Relaxed structures from a DFT study of these cases:
- MoO2Cl2 adsorbed on a full inhibitor layer of butylphosphonic acid (bound by BuPO3H2 → PC4H10O3* + ½ H2; 5.4 per nm²) on bare W(110)
- the reaction [C4H10O3P]H* + MoO2Cl2 → [C4H10O3P]MoOCl2(OH)* at a full inhibitor layer of butylphosphonic acid (bound by BuPO3H2 → PC4H10O3* + ½ H2; 5.4 per nm²) on bare W(110)
- the reaction MoO2Cl2 → MoO2Cl* + Cl* at a full inhibitor layer of butylphosphonic acid (bound by BuPO3H2 → PC4H10O3* + ½ H2; 5.4 per nm²) on bare W(110)
- the reaction MoO2Cl2 → MoOCl2* + O* at a full inhibitor layer of butylphosphonic acid (bound by BuPO3H2 → PC4H10O3* + ½ H2; 5.4 per nm²) on bare W(110)
- MoO2Cl2 adsorbed on a full inhibitor layer of butylphosphonic acid (bound by BuPO3H2 → PC4H10O3* + ½ H2; 5.4 per nm²), less one molecule per cell, on bare W(110)
- the reaction [C4H9O3P]H* + MoO2Cl2 → [C4H9O3P]MoOCl2(OH)* at a full inhibitor layer of butylphosphonic acid (bound by BuPO3H2 → PC4H10O3* + ½ H2; 5.4 per nm²), less one molecule per cell, on bare W(110)
- the reaction MoO2Cl2 → MoO2Cl2* (between the inhibitors) at a full inhibitor layer of butylphosphonic acid (bound by BuPO3H2 → PC4H10O3* + ½ H2; 5.4 per nm²), less one molecule per cell, on bare W(110)
- the reaction MoO2Cl2 → MoO2Cl* + Cl* at a full inhibitor layer of butylphosphonic acid (bound by BuPO3H2 → PC4H10O3* + ½ H2; 5.4 per nm²), less one molecule per cell, on bare W(110)

They can include metastable forms and reference structures, such as a clean host or a free molecule. Learned potentials proposed many of the starting structures, and made any amorphous part.

A slab (C28Cl2H70MoO23P7W84), relaxed in r2SCAN+rVV10 with the first 42 atoms held:
215
Lattice="12.9382 0 0 -5.9863 11.47 0 0 0 30" pbc="T T F"
W 3.862 0.273 6
W 11.586 0.819 6
W 6.373 1.365 6
W 1.159 1.912 6
W 8.883 2.458 6
W 3.669 3.004 6
W -1.545 3.55 6
W 6.179 4.096 6
W 0.965 4.643 6
W 8.69 5.189 6
W 3.476 5.735 6
W -1.738 6.281 6
W 5.986 6.827 6
W 0.772 7.374 6
W 8.497 7.92 6
W 3.283 8.466 6
W -1.931 9.012 6
W 5.793 9.558 6
W 0.579 10.104 6
W -4.635 10.651 6
W 3.09 11.197 6
W 0 0 8.235
W 7.724 0.546 8.235
W 2.51 1.092 8.235
W 10.235 1.639 8.235
W 5.021 2.185 8.235
W -0.193 2.731 8.235
W 7.531 3.277 8.235
W 2.317 3.823 8.235
W 10.042 4.37 8.235
W 4.828 4.916 8.235
W -0.386 5.462 8.235
W 7.338 6.008 8.235
W 2.124 6.554 8.235
W -3.09 7.101 8.235
W 4.635 7.647 8.235
W -0.579 8.193 8.235
W 7.145 8.739 8.235
W 1.931 9.285 8.235
W -3.283 9.832 8.235
W 4.441 10.378 8.235
W -0.772 10.924 8.235
W 6.358 1.389 10.427
W 8.89 2.471 10.444
W -1.944 9.016 10.442
W 0.569 10.109 10.43
W 3.853 0.286 10.457
W 11.6 0.826 10.495
W 1.156 1.905 10.484
W 3.664 3.015 10.479
W -1.526 3.556 10.453
W 6.181 4.108 10.473
W 0.973 4.636 10.485
W 8.69 5.19 10.472
W 3.478 5.734 10.472
W -1.733 6.28 10.466
W 5.977 6.826 10.488
W 0.767 7.364 10.46
W 8.487 7.904 10.459
W 3.27 8.459 10.486
W 5.793 9.556 10.489
W -4.648 10.644 10.484
W 3.103 11.193 10.47
W 7.725 0.573 12.606
W 10.279 1.693 12.649
W 10.055 4.334 12.64
W -3.049 7.112 12.65
W -0.57 8.244 12.631
W -3.285 9.782 12.584
W -0.77 10.939 12.607
W 2.551 1.038 12.666
W 5.033 2.203 12.654
W -0.143 2.722 12.718
W 7.54 3.269 12.671
W 2.349 3.828 12.659
W 4.84 4.916 12.724
W -0.41 5.458 12.685
W 7.404 5.989 12.691
W 2.067 6.566 12.675
W 4.633 7.602 12.696
W 7.15 8.697 12.707
W 1.906 9.291 12.657
W 4.39 10.389 12.658
W -5.923 11.424 12.759
O 10.712 0.402 14.123
O 3.156 9.54 14.193
O -0.44 8.303 14.73
O -0.88 10.985 14.725
O 2.808 0.749 14.85
O 5.02 2.322 14.809
O 0.019 2.509 14.804
O 7.412 3.286 14.776
O 9.885 4.516 14.848
O 5.006 5.009 14.829
O 7.68 5.917 14.798
O 1.746 6.911 14.763
O -2.99 7.018 14.818
O 4.61 7.469 14.807
O 7.261 8.699 14.8
O -5.826 11.218 14.841
Mo 2.924 11.427 14.767
O -0.476 5.792 14.855
O 2.354 3.493 15.027
H 3.163 2.942 15.145
O -3.05 9.772 15.094
H -2.55 8.928 15.179
H 6.24 0.285 15.294
H 9.684 3.645 15.313
P 9.105 5.861 15.317
P 0.292 7.083 15.274
H 4.809 8.959 15.431
P -2.258 11.139 15.372
P 6.386 2.443 15.487
O 6.959 0.952 15.577
P 6.754 9.923 15.559
P 4.669 6.218 15.695
P 1.002 3.041 15.801
H -0.073 4.884 15.781
H 2.578 6.264 15.814
O 5.213 9.784 15.818
Cl 9.717 1.851 16.282
O 0.439 4.29 16.494
O 3.319 5.994 16.451
H 1.862 1.108 16.82
Cl 2.12 10.199 16.768
H 6.689 5.956 16.861
H 6.079 7.57 16.964
C 9.095 5.682 17.105
C 5.79 6.523 17.063
C 0.443 7.229 17.054
H -4.556 10.432 17.149
H -0.774 11.027 17.144
C -1.803 11.402 17.108
H 4.269 1.022 17.171
C 1.433 2.031 17.191
C 6.155 2.986 17.189
H 6.477 4.028 17.218
H 1.401 7.735 17.195
C 7.381 10.024 17.231
H 10.575 4.118 17.295
H 8.241 5.026 17.299
H 5.073 3.013 17.359
H -1.643 7.747 17.396
H 11.99 0.202 17.548
H 0.545 6.227 17.475
H 8.841 6.656 17.539
H -0.499 9.077 17.515
H 0.472 1.784 17.647
H 7.493 9.011 17.632
H 2.917 3.562 17.686
H -1.761 5.696 17.745
C 10.302 5.048 17.797
C -0.648 8.024 17.763
H 7.937 2.198 18.109
C 6.481 10.883 18.141
H 6.586 1.118 18.196
C 2.328 2.789 18.195
H 4.813 9.52 18.171
C 6.857 2.174 18.277
H -2.734 9.811 18.253
C -2.542 10.885 18.34
H 4.87 5.242 18.55
C 5.249 6.265 18.466
H -3.513 11.369 18.453
H 3.046 2.088 18.632
H 4.393 6.921 18.653
H 9.917 0.243 18.878
H 0.786 4.1 18.877
C 5.386 10.12 18.882
H -5.826 11.388 18.884
C 9.946 4.732 19.249
C 1.534 3.441 19.319
H 9.019 4.148 19.252
C -0.573 7.832 19.277
H 11.265 3.031 19.433
H 7.143 5.794 19.376
H 6.744 7.495 19.403
C 6.316 6.494 19.53
H -0.769 6.78 19.515
H 1.572 7.569 19.547
H 1.057 9.248 19.547
H 4.532 0.749 19.626
H 5.847 9.433 19.601
H -0.783 10.609 19.551
C 4.438 11.07 19.602
C -1.728 11.159 19.601
C 6.535 2.689 19.674
H 5.449 2.679 19.835
H 6.832 3.739 19.756
H 2.916 5.044 19.763
H 9.724 5.663 19.787
H -1.375 8.403 19.751
H 0.98 2.663 19.859
C 0.773 8.242 19.869
C -1.915 3.947 19.979
H -0.996 4.527 20.08
H 3.669 10.522 20.151
H 10.961 0.235 20.314
C 2.412 4.225 20.28
H 8.32 1.906 20.616
H 6.938 0.821 20.699
H 3.183 3.589 20.726
C 7.235 1.872 20.751
C 5.766 6.344 20.941
H -2.794 9.755 20.871
C -2.49 10.805 20.869
H 10.697 3.665 20.982
H 0.745 8.222 20.96
H -3.397 11.409 20.958
H 1.826 4.655 21.095
H 5.351 5.345 21.093
H 4.964 7.064 21.123
H 6.539 6.504 21.695
H 7.006 2.241 21.753
H -1.885 10.978 21.76

A slab (C28Cl2H70MoO23P7W84), relaxed in r2SCAN+rVV10 with the first 42 atoms held:
215
Lattice="12.9382 0 0 -5.9863 11.47 0 0 0 30" pbc="T T F"
W 3.862 0.273 6
W 11.586 0.819 6
W 6.373 1.365 6
W 1.159 1.912 6
W 8.883 2.458 6
W 3.669 3.004 6
W -1.545 3.55 6
W 6.179 4.096 6
W 0.965 4.643 6
W 8.69 5.189 6
W 3.476 5.735 6
W -1.738 6.281 6
W 5.986 6.827 6
W 0.772 7.374 6
W 8.497 7.92 6
W 3.283 8.466 6
W -1.931 9.012 6
W 5.793 9.558 6
W 0.579 10.104 6
W -4.635 10.651 6
W 3.09 11.197 6
W 0 0 8.235
W 7.724 0.546 8.235
W 2.51 1.092 8.235
W 10.235 1.639 8.235
W 5.021 2.185 8.235
W -0.193 2.731 8.235
W 7.531 3.277 8.235
W 2.317 3.823 8.235
W 10.042 4.37 8.235
W 4.828 4.916 8.235
W -0.386 5.462 8.235
W 7.338 6.008 8.235
W 2.124 6.554 8.235
W -3.09 7.101 8.235
W 4.635 7.647 8.235
W -0.579 8.193 8.235
W 7.145 8.739 8.235
W 1.931 9.285 8.235
W -3.283 9.832 8.235
W 4.441 10.378 8.235
W -0.772 10.924 8.235
W -1.535 3.553 10.42
W -1.731 6.28 10.445
W 8.485 7.902 10.443
W -1.939 9.014 10.44
W 3.861 0.281 10.457
W 11.588 0.818 10.496
W 6.362 1.363 10.457
W 1.156 1.909 10.472
W 8.895 2.457 10.472
W 3.661 3.014 10.474
W 6.181 4.099 10.469
W 0.973 4.636 10.478
W 8.691 5.187 10.468
W 3.479 5.745 10.486
W 5.973 6.825 10.485
W 0.79 7.392 10.462
W 3.284 8.475 10.504
W 5.78 9.547 10.497
W 0.583 10.102 10.47
W -4.648 10.648 10.461
W 3.076 11.185 10.485
W -0.404 5.443 12.54
W 10.299 1.726 12.599
W 7.555 3.282 12.63
W 10.062 4.369 12.644
W -3.073 7.11 12.635
W -0.612 8.183 12.633
W -3.313 9.794 12.572
W -0.783 10.916 12.621
W 0.071 0.032 12.687
W 7.7 0.525 12.667
W 2.565 1.058 12.658
W 5.048 2.185 12.654
W -0.205 2.728 12.72
W 2.344 3.822 12.657
W 4.84 4.894 12.713
W 7.376 6.003 12.682
W 2.061 6.569 12.679
W 4.599 7.622 12.746
W 7.117 8.714 12.675
W 1.905 9.3 12.762
W 4.462 10.316 12.775
O 9.389 0.53 13.893
O -0.629 8.063 14.71
O 7.034 8.843 14.73
O 5.163 2.246 14.773
O -0.146 2.678 14.809
O 7.575 3.18 14.827
O 5.031 4.948 14.781
O 7.607 5.981 14.82
O -3.037 7.08 14.768
O 4.927 10.271 14.813
O -0.955 10.907 14.782
O -5.804 11.372 14.802
O 2.812 0.833 14.866
O 9.77 4.577 14.938
O 1.511 6.695 14.941
O 4.559 7.421 14.87
O 1.582 9.189 14.897
O -3.214 9.819 14.917
O 2.296 3.449 15.035
H 2.791 2.589 15.079
H 9.165 3.811 15.128
H -2.844 8.921 15.103
H 6.287 0.138 15.155
O 7.1 0.761 15.18
P 9.029 5.977 15.336
P 6.412 10.128 15.305
P 6.53 2.265 15.43
P 0.74 7.991 15.377
P -2.361 11.117 15.353
H 0.845 5.54 15.523
Mo 2.923 10.81 15.519
P 0.84 3.334 15.72
P 4.698 6.126 15.684
H 2.597 6.164 15.918
H 3.819 8.635 15.974
O 0.459 4.781 16.1
Cl 10.037 1.233 16.505
O 3.368 5.857 16.468
O 3.516 9.323 16.601
H 6.569 7.058 16.741
H 1.178 1.408 16.991
H -1.665 5.468 16.991
C 5.86 6.285 17.042
H 6.418 5.347 17.06
C 9.188 6.057 17.122
C 0.354 7.921 17.128
C 6.452 9.838 17.077
C -2.187 11.136 17.142
C 1.013 2.458 17.248
C 6.226 2.551 17.169
H 5.498 3.372 17.178
H -0.487 7.217 17.164
H 5.571 9.208 17.23
H 7.326 9.197 17.223
H -0.046 8.917 17.34
H -1.107 11.134 17.338
H -3.68 7.125 17.358
H 3.401 0.621 17.497
H 5.696 1.656 17.508
H -2.496 9.026 17.508
H 12.076 0.437 17.571
H 10.215 4.219 17.583
C -2.527 5.296 17.64
H 8.284 5.699 17.608
Cl 1.481 10.919 17.608
H 0.023 2.51 17.717
H 3.084 2.817 17.749
H -3.926 10.018 17.735
H 7.878 3.765 17.84
H 2.334 8.108 17.945
C -2.848 9.987 17.901
H 8.15 2.041 17.979
C 7.397 2.818 18.104
H 1.645 6.494 18.101
C 6.411 10.997 18.073
C 2.092 3.015 18.175
H 2.015 4.105 18.236
C 1.415 7.562 18.164
C 5.269 6.577 18.421
H 4.66 7.488 18.391
H -5.521 11.188 18.468
H 4.587 5.771 18.712
H 4.46 10.529 18.808
H -0.151 4.931 18.993
C -2.176 5.685 19.069
H -1.899 6.745 19.09
H 7.024 7.559 19.185
C 5.452 10.729 19.226
H 7.007 5.825 19.443
C -2.555 10.06 19.398
H 1.951 1.322 19.497
C 6.373 6.721 19.464
H 11.035 1.331 19.65
C 1.991 2.415 19.572
C 6.939 2.849 19.556
C -1.04 4.839 19.624
C 0.96 7.906 19.577
H 0.81 8.989 19.635
H -1.515 9.765 19.575
H 6.173 3.623 19.693
H -1.326 3.784 19.652
H 9.876 5.594 19.707
H -2.633 11.101 19.729
H 6.457 1.89 19.78
H -0.007 7.436 19.79
H 5.762 9.821 19.76
H -3.487 8.156 19.884
H 1.037 2.717 20.017
H 4.098 2.467 20.065
H -4.535 9.555 20.118
C 11.368 0.437 20.185
C -3.506 9.197 20.216
H 8.581 4.033 20.334
H 8.846 2.291 20.404
H 2.943 7.962 20.428
C 3.149 2.831 20.466
C 8.092 3.073 20.521
H 3.217 3.92 20.535
H 12.346 0.654 20.627
H -0.766 5.14 20.637
H 2.154 6.391 20.569
C 1.985 7.471 20.613
C 5.844 6.925 20.875
H 5.241 7.832 20.943
H 10.665 0.255 21
H 5.211 6.086 21.179
H -3.248 9.21 21.276
H 3.04 2.437 21.478
H 7.756 3.07 21.559
H 6.659 7.009 21.597
H 1.67 7.721 21.628

A slab (C28Cl2H70MoO23P7W84, net moment 2.9 μB), relaxed in r2SCAN+rVV10 with the first 42 atoms held:
215
Lattice="12.9382 0 0 -5.9863 11.47 0 0 0 30" pbc="T T F"
W 3.862 0.273 6
W 11.586 0.819 6
W 6.373 1.365 6
W 1.159 1.912 6
W 8.883 2.458 6
W 3.669 3.004 6
W -1.545 3.55 6
W 6.179 4.096 6
W 0.965 4.643 6
W 8.69 5.189 6
W 3.476 5.735 6
W -1.738 6.281 6
W 5.986 6.827 6
W 0.772 7.374 6
W 8.497 7.92 6
W 3.283 8.466 6
W -1.931 9.012 6
W 5.793 9.558 6
W 0.579 10.104 6
W -4.635 10.651 6
W 3.09 11.197 6
W 0 0 8.235
W 7.724 0.546 8.235
W 2.51 1.092 8.235
W 10.235 1.639 8.235
W 5.021 2.185 8.235
W -0.193 2.731 8.235
W 7.531 3.277 8.235
W 2.317 3.823 8.235
W 10.042 4.37 8.235
W 4.828 4.916 8.235
W -0.386 5.462 8.235
W 7.338 6.008 8.235
W 2.124 6.554 8.235
W -3.09 7.101 8.235
W 4.635 7.647 8.235
W -0.579 8.193 8.235
W 7.145 8.739 8.235
W 1.931 9.285 8.235
W -3.283 9.832 8.235
W 4.441 10.378 8.235
W -0.772 10.924 8.235
W -1.54 3.547 10.428
W -1.726 6.282 10.448
W 8.489 7.904 10.444
W -1.936 9.014 10.445
W 3.86 0.281 10.459
W 11.582 0.816 10.496
W 6.359 1.367 10.451
W 1.151 1.904 10.474
W 8.892 2.459 10.47
W 3.659 3.014 10.475
W 6.181 4.102 10.47
W 0.973 4.636 10.479
W 8.691 5.187 10.469
W 3.479 5.744 10.485
W 5.976 6.825 10.487
W 0.788 7.386 10.458
W 3.289 8.469 10.497
W 5.782 9.55 10.494
W 0.576 10.102 10.46
W -4.648 10.648 10.465
W 3.077 11.189 10.475
W -0.397 5.448 12.544
W 7.695 0.542 12.644
W 10.267 1.69 12.613
W 7.555 3.285 12.643
W 10.057 4.364 12.641
W -3.052 7.116 12.633
W -3.309 9.798 12.582
W -0.774 10.93 12.632
W 0.044 0.025 12.708
W 2.554 1.057 12.658
W 5.045 2.19 12.658
W -0.214 2.719 12.706
W 2.34 3.826 12.659
W 4.843 4.896 12.719
W 7.384 6.004 12.681
W 2.065 6.565 12.689
W 4.61 7.627 12.75
W -0.589 8.187 12.661
W 7.123 8.718 12.678
W 1.902 9.258 12.665
W 4.465 10.339 12.773
O 9.351 0.384 13.83
O -0.506 8.19 14.72
O 7.031 8.83 14.717
O 5.149 2.256 14.766
O -0.161 2.693 14.799
O 7.557 3.204 14.826
O 5.049 4.945 14.773
O 7.639 6.008 14.817
O -2.989 7.09 14.767
O -0.963 10.935 14.782
O -5.887 11.355 14.798
O 2.788 0.839 14.861
O 9.778 4.585 14.941
O 1.594 6.774 14.941
O 4.568 7.412 14.868
O -3.219 9.83 14.925
O 4.855 10.176 14.895
O 2.281 3.468 15.013
O 1.771 9.286 14.963
H 2.765 2.603 15.078
H 9.152 3.835 15.128
H -2.847 8.935 15.116
H 6.367 0.148 15.229
O 7.134 0.801 15.246
P 9.06 5.998 15.337
P 6.369 10.088 15.316
P 6.515 2.281 15.434
P 0.87 8.095 15.388
P -2.368 11.135 15.354
H 0.872 5.607 15.469
P 0.818 3.387 15.69
P 4.719 6.122 15.683
H 2.63 6.185 15.937
O 0.435 4.85 16.005
Mo 3.052 10.768 16.085
H 3.963 8.585 16.312
O 3.395 5.838 16.472
Cl 10.178 1.325 16.672
H 6.583 7.067 16.741
H 1.13 1.494 16.999
H 6.47 5.348 17.016
H -1.635 5.482 17.025
C 5.894 6.274 17.032
O 3.65 9.165 17.029
C 9.221 6.092 17.121
H -0.496 7.42 17.104
C 0.437 7.997 17.132
H 7.466 9.203 17.137
C 6.559 9.812 17.084
C -2.196 11.174 17.143
C 0.986 2.55 17.24
C 6.205 2.606 17.165
H 5.473 3.423 17.169
H -3.615 7.161 17.345
H 5.724 9.154 17.334
H -1.123 11.279 17.34
H 0.173 9.027 17.397
H 3.297 0.614 17.497
H 5.681 1.717 17.528
H -2.264 9.047 17.544
H 12.207 0.411 17.616
H 10.215 4.232 17.569
C -2.514 5.305 17.649
H 8.31 5.764 17.612
H 0.003 2.624 17.72
H 3.072 2.886 17.689
H 7.827 3.861 17.837
H -3.8 9.873 17.751
H 8.172 2.149 17.904
C -2.726 9.968 17.918
Cl 1.496 11.032 17.939
H 2.386 7.841 18.027
C 7.39 2.886 18.078
C 2.094 3.095 18.141
H 1.46 6.342 18.053
C 6.59 10.97 18.082
H 2.034 4.187 18.205
C 1.39 7.426 18.178
C 5.314 6.523 18.425
H 4.686 7.419 18.418
H -5.314 11.169 18.389
H 4.656 5.694 18.707
H 4.715 10.484 18.991
H -0.188 4.874 19.071
C -2.198 5.667 19.091
H -1.897 6.719 19.132
H 7.07 7.516 19.177
C 5.739 10.688 19.317
C -2.449 10.111 19.415
H 1.96 1.403 19.463
C 2.025 2.494 19.539
C 6.99 2.84 19.547
H 7.059 5.784 19.455
C 6.422 6.678 19.462
C 0.94 7.75 19.598
H -1.393 9.896 19.607
H 6.504 1.876 19.735
H -1.407 3.741 19.674
C -1.099 4.79 19.671
H 9.833 5.59 19.701
H 0.959 8.836 19.728
H -2.601 11.157 19.706
H 11.376 1.288 19.805
H 6.246 3.617 19.762
H -0.096 7.43 19.756
H 6.096 9.774 19.809
H 4.148 2.499 19.96
H 1.093 2.814 20.017
H -3.268 8.173 19.968
H -4.397 9.514 20.15
C 11.739 0.381 20.296
H 8.914 2.188 20.275
H 8.697 3.939 20.315
C -3.349 9.221 20.262
C 3.221 2.882 20.394
C 8.19 2.983 20.47
H 3.317 3.969 20.466
H 1.831 6 20.52
H 2.877 7.419 20.5
C 1.844 7.089 20.629
H -0.19 0.581 20.668
H -0.851 5.072 20.696
C 5.884 6.898 20.868
H 5.268 7.799 20.915
H 11.097 0.189 21.158
H 5.26 6.057 21.183
H -3.095 9.289 21.321
H 3.139 2.485 21.407
H 7.9 2.928 21.521
H 6.692 7.005 21.594
H 1.54 7.325 21.65
